Relaxed crystal structures

Sb14Te13S8 (R-3), relaxed in r2SCAN+rVV10:
{"group": "R-3", "cell": {"a": 10.932, "c": 30.259}, "sites": [["Sb", "6c", 0, 0, 0.3926], ["Sb", "18f", 0.0463, 0.2282, 0.2795], ["Sb", "18f", 0.0504, 0.2452, 0.0611], ["Te", "3a", 0, 0, 0], ["Te", "18f", 0.052, 0.2405, 0.8844], ["Te", "18f", 0.0622, 0.2443, 0.4504], ["S", "6c", 0, 0, 0.2345], ["S", "18f", 0.0393, 0.2326, 0.6667]]}

Bi14Te13Se8 (R-3), relaxed in r2SCAN+rVV10:
{"group": "R-3", "cell": {"a": 11.355, "c": 30.888}, "sites": [["Bi", "6c", 0, 0, 0.394], ["Bi", "18f", 0.0446, 0.2325, 0.2735], ["Bi", "18f", 0.0501, 0.2439, 0.0627], ["Te", "3a", 0, 0, 0], ["Te", "18f", 0.0498, 0.2391, 0.8819], ["Te", "18f", 0.0565, 0.2404, 0.4517], ["Se", "6c", 0, 0, 0.2242], ["Se", "18f", 0.0441, 0.2382, 0.6662]]}

As14Te13S8 (R-3), relaxed in r2SCAN+rVV10:
{"group": "R-3", "cell": {"a": 10.341, "c": 29.462}, "sites": [["As", "6c", 0, 0, 0.3897], ["As", "18f", 0.0606, 0.2251, 0.2833], ["As", "18f", 0.0469, 0.2337, 0.064], ["Te", "3a", 0, 0, 0], ["Te", "18f", 0.0503, 0.2413, 0.8859], ["Te", "18f", 0.0594, 0.2452, 0.4459], ["S", "6c", 0, 0, 0.2387], ["S", "18f", 0.0318, 0.2231, 0.667]]}

Sb14Te13Se8 (R-3), relaxed in r2SCAN+rVV10:
{"group": "R-3", "cell": {"a": 11.076, "c": 30.441}, "sites": [["Sb", "6c", 0, 0, 0.3936], ["Sb", "18f", 0.046, 0.2325, 0.2749], ["Sb", "18f", 0.0494, 0.2431, 0.0617], ["Te", "3a", 0, 0, 0], ["Te", "18f", 0.0499, 0.2387, 0.8831], ["Te", "18f", 0.0567, 0.2409, 0.4511], ["Se", "6c", 0, 0, 0.2255], ["Se", "18f", 0.0439, 0.2373, 0.6662]]}

As2Te3 (R-3m), relaxed in r2SCAN+rVV10:
{"group": "R-3m", "cell": {"a": 4.048, "c": 29.965}, "sites": [["As", "6c", 0, 0, 0.3949], ["Te", "3a", 0, 0, 0], ["Te", "6c", 0, 0, 0.2188]]}
